Relaxed structures from a DFT study of gaseous Zr(CH2tBu)Cl3; name: trichloro(neopentyl)zirconium

They can include metastable forms and fragments. An ion may have rearranged or come apart. Learned potentials proposed many of the starting structures.

The neutral form of Zr(CH2tBu)Cl3 (5 C, 3 Cl, 11 H and 1 Zr atoms, singlet), relaxed in ωB97X-D3(BJ):
20
pbc="F F F"
Zr -0.339 0.682 2.48
C 0.656 1.201 -0.664
C 0.084 -0.224 -0.584
C -1.363 -0.224 -1.097
C 0.93 -1.159 -1.463
C 0.116 -0.712 0.881
H 0.039 1.923 -0.095
H 0.676 1.564 -1.704
H 1.684 1.245 -0.27
H -2.008 0.435 -0.493
H -1.791 -1.239 -1.066
H -1.405 0.129 -2.14
H 1.983 -1.162 -1.138
H 0.901 -0.841 -2.519
H 0.555 -2.193 -1.408
H -0.486 -1.63 1.017
H 1.155 -0.987 1.174
Cl -2.263 1.901 1.976
Cl -0.686 -0.711 4.311
Cl 1.559 2.001 2.803

The cation of Zr(CH2tBu)Cl3 (5 C, 3 Cl, 11 H and 1 Zr atoms, charge +1, doublet), relaxed in ωB97X-D3(BJ):
20
pbc="F F F"
Zr -0.455 -2.096 -0.447
C 0.507 1.875 0.863
C 0.127 0.518 0.189
C -1.286 0.661 -0.416
C 1.19 0.203 -0.886
C 0.157 -0.471 1.327
H -0.218 2.143 1.644
H 0.499 2.658 0.087
H 1.512 1.826 1.305
H -2.03 0.886 0.361
H -1.688 -0.205 -0.991
H -1.293 1.469 -1.162
H 2.185 0.069 -0.438
H 1.236 1.026 -1.614
H 1.012 -0.681 -1.541
H 1.124 -0.833 1.7
H -0.677 -0.493 2.04
Cl -0.942 -2.248 -2.685
Cl 1.318 -3.468 -0.038
Cl -2.277 -2.839 0.703

The anion of Zr(CH2tBu)Cl3 (5 C, 3 Cl, 11 H and 1 Zr atoms, charge -1, doublet), relaxed in ωB97X-D3(BJ):
20
pbc="F F F"
Zr -0.391 1.288 2.303
C 0.732 0.946 -1.013
C 0.131 -0.371 -0.494
C -1.365 -0.409 -0.845
C 0.835 -1.548 -1.196
C 0.303 -0.458 1.036
H 0.194 1.816 -0.601
H 0.673 1.009 -2.115
H 1.789 1.042 -0.715
H -1.899 0.431 -0.371
H -1.826 -1.346 -0.489
H -1.523 -0.343 -1.936
H 1.917 -1.538 -0.981
H 0.704 -1.51 -2.293
H 0.432 -2.511 -0.837
H -0.216 -1.362 1.413
H 1.378 -0.609 1.277
Cl -2.032 2.922 1.521
Cl -1.551 0.026 4.037
Cl 1.714 2.526 2.298

The neutral form of Zr(CH2tBu)Cl2 (5 C, 2 Cl, 11 H and 1 Zr atoms, doublet), relaxed in ωB97X-D3(BJ):
19
pbc="F F F"
Zr -2.107 0.896 -0.666
C 0.582 1.21 0.682
C 0.44 -0.197 0.066
C 1.825 -0.852 -0.017
C -0.474 -1.053 0.966
C -0.231 -0.059 -1.316
H -0.389 1.73 0.857
H 1.18 1.867 0.034
H 1.053 1.171 1.677
H 1.747 -1.859 -0.456
H 2.29 -0.944 0.98
H 2.494 -0.256 -0.657
H -1.483 -0.612 1.139
H -0.636 -2.051 0.531
H -0.052 -1.173 1.976
H -0.375 -1.045 -1.792
H 0.376 0.564 -1.997
Cl -3.984 -0.517 -0.79
Cl -2.256 3.179 -1.217

The cation of Zr(CH2tBu)Cl2 (5 C, 2 Cl, 11 H and 1 Zr atoms, charge +1, singlet), relaxed in ωB97X-D3(BJ):
19
pbc="F F F"
Zr 0.107 0.781 1.909
C 0.062 -1.548 0.232
C 0.04 -0.134 -0.38
C -1.367 0.506 -0.068
C 0.153 -0.202 -1.915
C 1.253 0.711 0.157
H -0.779 -2.15 -0.142
H 1.005 -2.061 -0.002
H -0.022 -1.587 1.345
H -1.411 1.593 -0.251
H -1.831 0.297 0.945
H -2.119 0.025 -0.708
H 0.069 0.802 -2.357
H -0.641 -0.841 -2.332
H 1.129 -0.621 -2.198
H 1.357 1.667 -0.379
H 2.188 0.136 0.12
Cl 1.104 -0.35 3.634
Cl -0.297 2.976 2.392

The anion of Zr(CH2tBu)Cl2 (5 C, 2 Cl, 11 H and 1 Zr atoms, charge -1, singlet), relaxed in ωB97X-D3(BJ):
19
pbc="F F F"
Zr 0.326 -2.511 1.348
C -0.668 1.08 0.987
C -0.007 0.44 -0.245
C -1.105 -0.124 -1.162
C 0.767 1.53 -1.012
C 0.931 -0.695 0.199
H -1.333 1.913 0.695
H -1.268 0.341 1.543
H 0.095 1.475 1.68
H -1.785 0.675 -1.51
H -1.706 -0.883 -0.637
H -0.662 -0.609 -2.049
H 1.559 1.963 -0.377
H 1.251 1.105 -1.908
H 0.102 2.351 -1.339
H 1.747 -0.289 0.841
H 1.433 -1.145 -0.688
Cl -1.982 -2.733 2.024
Cl 2.304 -3.884 1.61
